Relaxed crystal structures

Mn5B6 (Cmmm), relaxed in r2SCAN:
{"group": "Cmmm", "cell": {"a": 2.944, "b": 20.538, "c": 2.99}, "sites": [["Mn", "2a", 0, 0, 0], ["Mn", "4i", 0, 0.3827, 0], ["Mn", "4j", 0, 0.1957, 0.5], ["B", "4i", 0, 0.2751, 0], ["B", "4j", 0, 0.0889, 0.5], ["B", "4j", 0, 0.4582, 0.5]]}

FeNi7 (P4/mmm), relaxed in r2SCAN:
{"group": "P4/mmm", "cell": {"a": 3.498, "c": 6.977}, "sites": [["Fe", "1a", 0, 0, 0], ["Ni", "1b", 0, 0, 0.5], ["Ni", "1c", 0.5, 0.5, 0], ["Ni", "1d", 0.5, 0.5, 0.5], ["Ni", "4i", 0, 0.5, 0.2506]]}

V5Te8 (C2/m), relaxed in r2SCAN:
{"group": "C2/m", "cell": {"a": 12.595, "b": 7.914, "c": 9.044, "beta": 132.99}, "sites": [["V", "2a", 0, 0, 0], ["V", "4h", 0, 0.2854, 0.5], ["V", "4i", 0.2838, 0, 0.0473], ["Te", "4i", 0.0124, 0, 0.3189], ["Te", "4i", 0.4306, 0, 0.654], ["Te", "8j", 0.208, 0.2507, 0.1658]]}
